Relaxed structures: Cmcm LaRh(111) on Imma BaAg2(011)

4 cells of LaRh(111) on 5 of BaAg2(011), with [3-1-2] along [31-1]; the film is strained by +4.3% and +1.5% in the plane and −2.7% along its normal. The learned potential PET-MAD placed the film on the substrate, for up to three pairs of terminations. DFT then relaxed up to 6 Å on each side of the interface, with the rest of the substrate held and the rest of the film rigid, and the same atoms of each slab alone.

The strained slab of Cmcm LaRh(111) alone (40 La and 40 Rh atoms), relaxed in r2SCAN+rVV10:
80
Lattice="-7.4243 -5.7813 0 9.8991 -11.5626 0 0 0 25.6" pbc="T T F"
La 0.443 -10.943 7.153
La 6.628 -10.93 7.158
La -4.507 -5.16 7.153
La 1.678 -5.15 7.158
Rh 5.433 -13.743 7.335
Rh 0.484 -7.962 7.336
Rh 6.66 -7.93 7.327
Rh 1.71 -2.151 7.329
La 2.325 -14.298 7.769
La -2.625 -8.518 7.769
La 3.554 -8.518 7.772
La -1.394 -2.736 7.772
Rh 3.377 -11.669 7.955
Rh 9.56 -11.649 7.953
Rh -1.573 -5.887 7.955
Rh 4.611 -5.869 7.953
Rh -0.72 -10.425 9.517
Rh 5.462 -10.431 9.51
Rh -5.669 -4.644 9.516
Rh 0.513 -4.649 9.509
La -0.744 -13.477 9.856
La 5.445 -13.481 9.862
La -5.693 -7.696 9.857
La 0.495 -7.699 9.862
La 2.355 -11.184 10.357
La 8.546 -11.181 10.356
La -2.594 -5.403 10.357
La 3.597 -5.401 10.355
Rh 2.348 -14.212 10.559
Rh -2.601 -8.431 10.559
Rh 3.589 -8.437 10.557
Rh -1.361 -2.655 10.556
Rh 4.191 -13.101 12.384
Rh -0.759 -7.32 12.384
Rh 5.428 -7.32 12.384
Rh 0.478 -1.539 12.384
La -0.859 -10.395 12.518
La 5.328 -10.395 12.518
La -5.809 -4.613 12.518
La 0.378 -4.613 12.518
La 1.08 -13.791 13.112
La -3.87 -8.01 13.112
La 2.317 -8.01 13.112
La -2.632 -2.229 13.112
Rh 2.216 -11.085 13.24
Rh 8.403 -11.085 13.24
Rh -2.734 -5.304 13.24
Rh 3.453 -5.304 13.24
Rh 2.955 -15.594 15.008
Rh -1.994 -9.812 15.008
Rh 4.193 -9.812 15.008
Rh -0.757 -4.031 15.008
La 4.097 -12.826 15.174
La -0.852 -7.044 15.174
La 5.335 -7.045 15.174
La 0.385 -1.263 15.174
La 1.098 -10.487 15.619
La 7.285 -10.487 15.619
La -3.852 -4.705 15.619
La 2.335 -4.705 15.619
Rh 0.973 -13.455 15.944
Rh 7.16 -13.455 15.944
Rh -3.977 -7.674 15.944
Rh 2.21 -7.674 15.944
Rh 3.07 -11.987 17.524
Rh 9.257 -11.987 17.524
Rh -1.879 -6.206 17.524
Rh 4.308 -6.206 17.524
La 2.827 -15.144 17.787
La -2.122 -9.362 17.787
La 4.065 -9.363 17.787
La -0.885 -3.581 17.787
Rh 1.068 -9.546 18.104
Rh 7.255 -9.546 18.104
Rh -3.881 -3.765 18.104
Rh 2.305 -3.765 18.104
La -0.1 -12.716 18.36
La 6.087 -12.716 18.36
La -5.049 -6.935 18.36
La 1.137 -6.935 18.36
